Relaxed structures from a DFT study of CH adsorbed on Ru(0001) precovered with 3.9 N per nm²

They can include metastable forms and reference structures, such as a clean host or a free molecule. Learned potentials proposed many of the starting structures, and made any amorphous part.

A slab (CHN4Ru64), relaxed in rev-vdW-DF2 with the first 32 atoms held:
70
Lattice="10.8425 0 0 -5.4212 9.3898 0 0 0 22.5" pbc="T T F"
Ru 0 1.565 6
Ru 2.711 1.565 6
Ru 5.421 1.565 6
Ru 8.132 1.565 6
Ru -1.355 3.912 6
Ru 1.355 3.912 6
Ru 4.066 3.912 6
Ru 6.777 3.912 6
Ru -2.711 6.26 6
Ru 0 6.26 6
Ru 2.711 6.26 6
Ru 5.421 6.26 6
Ru -4.066 8.607 6
Ru -1.355 8.607 6
Ru 1.355 8.607 6
Ru 4.066 8.607 6
Ru 1.355 0.783 8.138
Ru 4.066 0.783 8.138
Ru 6.777 0.783 8.138
Ru 9.487 0.783 8.138
Ru 0 3.13 8.138
Ru 2.711 3.13 8.138
Ru 5.421 3.13 8.138
Ru 8.132 3.13 8.138
Ru -1.355 5.477 8.138
Ru 1.355 5.477 8.138
Ru 4.066 5.477 8.138
Ru 6.777 5.477 8.138
Ru -2.711 7.825 8.138
Ru 0 7.825 8.138
Ru 2.711 7.825 8.138
Ru 5.421 7.825 8.138
Ru -0.004 1.567 10.235
Ru 5.421 1.567 10.243
Ru -2.712 6.259 10.243
Ru 2.715 6.257 10.238
Ru 2.708 1.553 10.291
Ru 8.133 1.555 10.294
Ru -1.346 3.916 10.293
Ru 1.338 3.919 10.297
Ru 4.089 3.917 10.297
Ru 6.759 3.923 10.3
Ru 0.011 6.25 10.297
Ru 5.429 6.237 10.298
Ru -4.057 8.615 10.291
Ru -1.371 8.616 10.298
Ru 1.37 8.603 10.297
Ru 4.052 8.619 10.297
Ru 2.728 3.131 12.316
Ru 0.001 7.824 12.316
Ru 5.429 7.81 12.316
Ru 1.412 0.75 12.398
Ru 4.006 0.749 12.392
Ru 6.828 0.725 12.408
Ru 9.431 0.763 12.409
Ru 8.167 3.109 12.401
Ru -0.012 3.188 12.409
Ru 1.305 5.44 12.396
Ru -1.28 5.461 12.408
Ru 4.112 5.451 12.403
Ru -2.712 7.894 12.392
Ru 2.717 7.887 12.396
Ru 5.394 3.138 12.477
Ru 6.756 5.497 12.477
N 0.009 1.56 13.443
N 2.713 6.259 13.434
N 5.398 1.435 13.486
N -2.609 6.345 13.486
C 6.83 3.882 13.662
H 6.923 3.827 14.758

A slab (CHN4Ru64), relaxed in rev-vdW-DF2 with the first 32 atoms held:
70
Lattice="10.8425 0 0 -5.4212 9.3898 0 0 0 22.5" pbc="T T F"
Ru 0 1.565 6
Ru 2.711 1.565 6
Ru 5.421 1.565 6
Ru 8.132 1.565 6
Ru -1.355 3.912 6
Ru 1.355 3.912 6
Ru 4.066 3.912 6
Ru 6.777 3.912 6
Ru -2.711 6.26 6
Ru 0 6.26 6
Ru 2.711 6.26 6
Ru 5.421 6.26 6
Ru -4.066 8.607 6
Ru -1.355 8.607 6
Ru 1.355 8.607 6
Ru 4.066 8.607 6
Ru 1.355 0.783 8.138
Ru 4.066 0.783 8.138
Ru 6.777 0.783 8.138
Ru 9.487 0.783 8.138
Ru 0 3.13 8.138
Ru 2.711 3.13 8.138
Ru 5.421 3.13 8.138
Ru 8.132 3.13 8.138
Ru -1.355 5.477 8.138
Ru 1.355 5.477 8.138
Ru 4.066 5.477 8.138
Ru 6.777 5.477 8.138
Ru -2.711 7.825 8.138
Ru 0 7.825 8.138
Ru 2.711 7.825 8.138
Ru 5.421 7.825 8.138
Ru 0.01 1.558 10.233
Ru 4.071 3.898 10.208
Ru -2.706 6.261 10.232
Ru 1.349 8.611 10.208
Ru 2.699 1.579 10.296
Ru 5.43 1.567 10.305
Ru 8.139 1.551 10.286
Ru -1.356 3.909 10.299
Ru 1.367 3.9 10.286
Ru 6.768 3.921 10.289
Ru 5.422 6.249 10.29
Ru -0.004 6.273 10.287
Ru 2.721 6.261 10.305
Ru -4.056 8.614 10.265
Ru -1.347 8.591 10.293
Ru 4.056 8.613 10.294
Ru 4.001 0.741 12.327
Ru 8.07 3.09 12.33
Ru 1.28 5.43 12.326
Ru 1.413 0.75 12.401
Ru 6.792 0.84 12.401
Ru 9.458 0.795 12.403
Ru 2.683 3.119 12.399
Ru 5.482 3.108 12.4
Ru 0.015 3.201 12.397
Ru -1.282 5.448 12.396
Ru 6.769 5.449 12.4
Ru -0.026 7.808 12.398
Ru 5.354 7.784 12.382
Ru -2.711 7.883 12.394
Ru 4.077 5.532 12.485
Ru 2.767 7.797 12.485
N 0.009 1.578 13.43
N -2.689 6.25 13.427
N 4.076 3.842 13.467
N 1.308 8.637 13.463
C 4.135 7.075 13.798
H 4.153 7.09 14.896

A slab (CHN4Ru64), relaxed in rev-vdW-DF2 with the first 32 atoms held:
70
Lattice="10.8425 0 0 -5.4212 9.3898 0 0 0 22.5" pbc="T T F"
Ru 0 1.565 6
Ru 2.711 1.565 6
Ru 5.421 1.565 6
Ru 8.132 1.565 6
Ru -1.355 3.912 6
Ru 1.355 3.912 6
Ru 4.066 3.912 6
Ru 6.777 3.912 6
Ru -2.711 6.26 6
Ru 0 6.26 6
Ru 2.711 6.26 6
Ru 5.421 6.26 6
Ru -4.066 8.607 6
Ru -1.355 8.607 6
Ru 1.355 8.607 6
Ru 4.066 8.607 6
Ru 1.355 0.783 8.138
Ru 4.066 0.783 8.138
Ru 6.777 0.783 8.138
Ru 9.487 0.783 8.138
Ru 0 3.13 8.138
Ru 2.711 3.13 8.138
Ru 5.421 3.13 8.138
Ru 8.132 3.13 8.138
Ru -1.355 5.477 8.138
Ru 1.355 5.477 8.138
Ru 4.066 5.477 8.138
Ru 6.777 5.477 8.138
Ru -2.711 7.825 8.138
Ru 0 7.825 8.138
Ru 2.711 7.825 8.138
Ru 5.421 7.825 8.138
Ru 0 1.565 10.231
Ru 6.767 3.916 10.239
Ru 2.71 6.26 10.231
Ru -1.363 8.614 10.239
Ru 2.72 1.556 10.293
Ru 5.417 1.568 10.292
Ru 8.14 1.571 10.297
Ru -1.345 3.903 10.286
Ru 1.352 3.915 10.303
Ru 4.079 3.909 10.293
Ru 5.421 6.249 10.282
Ru -2.712 6.261 10.3
Ru 0.013 6.256 10.286
Ru -4.057 8.613 10.282
Ru 1.355 8.597 10.297
Ru 4.055 8.614 10.301
Ru 2.756 3.104 12.331
Ru -1.29 5.44 12.33
Ru 5.48 7.791 12.327
Ru 6.853 0.739 12.403
Ru 1.39 0.763 12.39
Ru 9.432 0.759 12.406
Ru 8.176 3.135 12.395
Ru -0.003 3.197 12.399
Ru 1.296 5.446 12.399
Ru 4.1 5.457 12.39
Ru 6.764 5.552 12.399
Ru -2.782 7.798 12.399
Ru 0.018 7.784 12.396
Ru 2.703 7.885 12.406
Ru 4.044 0.795 12.472
Ru 5.399 3.143 12.472
N 0.008 1.571 13.433
N 2.709 6.25 13.433
N 6.87 3.989 13.48
N -1.375 8.489 13.48
C 5.484 1.529 13.666
H 5.569 1.483 14.763

A slab (CHN4Ru64), relaxed in rev-vdW-DF2 with the first 32 atoms held:
70
Lattice="10.8425 0 0 -5.4212 9.3898 0 0 0 22.5" pbc="T T F"
Ru 0 1.565 6
Ru 2.711 1.565 6
Ru 5.421 1.565 6
Ru 8.132 1.565 6
Ru -1.355 3.912 6
Ru 1.355 3.912 6
Ru 4.066 3.912 6
Ru 6.777 3.912 6
Ru -2.711 6.26 6
Ru 0 6.26 6
Ru 2.711 6.26 6
Ru 5.421 6.26 6
Ru -4.066 8.607 6
Ru -1.355 8.607 6
Ru 1.355 8.607 6
Ru 4.066 8.607 6
Ru 1.355 0.783 8.138
Ru 4.066 0.783 8.138
Ru 6.777 0.783 8.138
Ru 9.487 0.783 8.138
Ru 0 3.13 8.138
Ru 2.711 3.13 8.138
Ru 5.421 3.13 8.138
Ru 8.132 3.13 8.138
Ru -1.355 5.477 8.138
Ru 1.355 5.477 8.138
Ru 4.066 5.477 8.138
Ru 6.777 5.477 8.138
Ru -2.711 7.825 8.138
Ru 0 7.825 8.138
Ru 2.711 7.825 8.138
Ru 5.421 7.825 8.138
Ru 2.718 1.563 10.237
Ru 5.417 6.258 10.236
Ru 0.013 1.562 10.29
Ru 5.438 1.553 10.298
Ru 8.129 1.563 10.268
Ru -1.366 3.921 10.287
Ru 1.373 3.906 10.297
Ru 4.049 3.925 10.302
Ru 6.778 3.923 10.269
Ru -2.712 6.25 10.294
Ru 0 6.268 10.254
Ru 2.716 6.253 10.302
Ru -4.085 8.614 10.3
Ru -1.329 8.604 10.311
Ru 1.331 8.617 10.264
Ru 4.077 8.602 10.286
Ru -0.02 3.121 12.316
Ru 5.45 3.113 12.318
Ru -2.697 7.825 12.323
Ru 1.298 0.746 12.398
Ru 4.104 0.765 12.394
Ru 9.571 0.771 12.396
Ru 2.716 3.189 12.396
Ru 8.131 3.199 12.387
Ru -1.426 5.432 12.395
Ru 1.41 5.409 12.403
Ru 6.838 5.437 12.401
Ru 4.012 5.455 12.413
Ru 2.746 7.825 12.393
Ru 5.414 7.893 12.411
Ru 6.772 0.836 12.47
Ru -0.035 7.834 12.481
N 2.71 1.564 13.434
N 5.434 6.26 13.437
N -0.02 6.113 13.467
N 1.434 8.59 13.51
C 8.269 1.678 13.649
H 8.282 1.612 14.748

A slab (N4Ru64), relaxed in rev-vdW-DF2 with the first 32 atoms held:
68
Lattice="10.8425 0 0 -5.4212 9.3898 0 0 0 22.5" pbc="T T F"
Ru 0 1.565 6
Ru 2.711 1.565 6
Ru 5.421 1.565 6
Ru 8.132 1.565 6
Ru -1.355 3.912 6
Ru 1.355 3.912 6
Ru 4.066 3.912 6
Ru 6.777 3.912 6
Ru -2.711 6.26 6
Ru 0 6.26 6
Ru 2.711 6.26 6
Ru 5.421 6.26 6
Ru -4.066 8.607 6
Ru -1.355 8.607 6
Ru 1.355 8.607 6
Ru 4.066 8.607 6
Ru 1.355 0.783 8.138
Ru 4.066 0.783 8.138
Ru 6.777 0.783 8.138
Ru 9.487 0.783 8.138
Ru 0 3.13 8.138
Ru 2.711 3.13 8.138
Ru 5.421 3.13 8.138
Ru 8.132 3.13 8.138
Ru -1.355 5.477 8.138
Ru 1.355 5.477 8.138
Ru 4.066 5.477 8.138
Ru 6.777 5.477 8.138
Ru -2.711 7.825 8.138
Ru 0 7.825 8.138
Ru 2.711 7.825 8.138
Ru 5.421 7.825 8.138
Ru 0.008 1.562 10.232
Ru 4.074 3.91 10.232
Ru -2.702 6.257 10.232
Ru 1.364 8.605 10.232
Ru 2.701 1.576 10.294
Ru 5.427 1.566 10.304
Ru 8.139 1.553 10.292
Ru -1.349 3.913 10.304
Ru 1.363 3.9 10.292
Ru 6.767 3.923 10.294
Ru 5.428 6.248 10.292
Ru -0.009 6.271 10.293
Ru 2.717 6.261 10.304
Ru -4.06 8.608 10.304
Ru -1.348 8.595 10.292
Ru 4.057 8.618 10.293
Ru 4.009 0.747 12.327
Ru 8.075 3.094 12.327
Ru 1.299 5.442 12.327
Ru 5.364 7.789 12.328
Ru 1.424 0.755 12.404
Ru 9.46 0.769 12.398
Ru 6.789 0.85 12.402
Ru 2.684 3.117 12.398
Ru 5.49 3.103 12.403
Ru 0.013 3.197 12.402
Ru -1.286 5.45 12.403
Ru 4.079 5.545 12.402
Ru 6.75 5.464 12.398
Ru -0.027 7.811 12.398
Ru 2.779 7.798 12.403
Ru -2.698 7.892 12.402
N 0.015 1.568 13.428
N 4.081 3.915 13.428
N -2.696 6.262 13.428
N 1.37 8.61 13.428
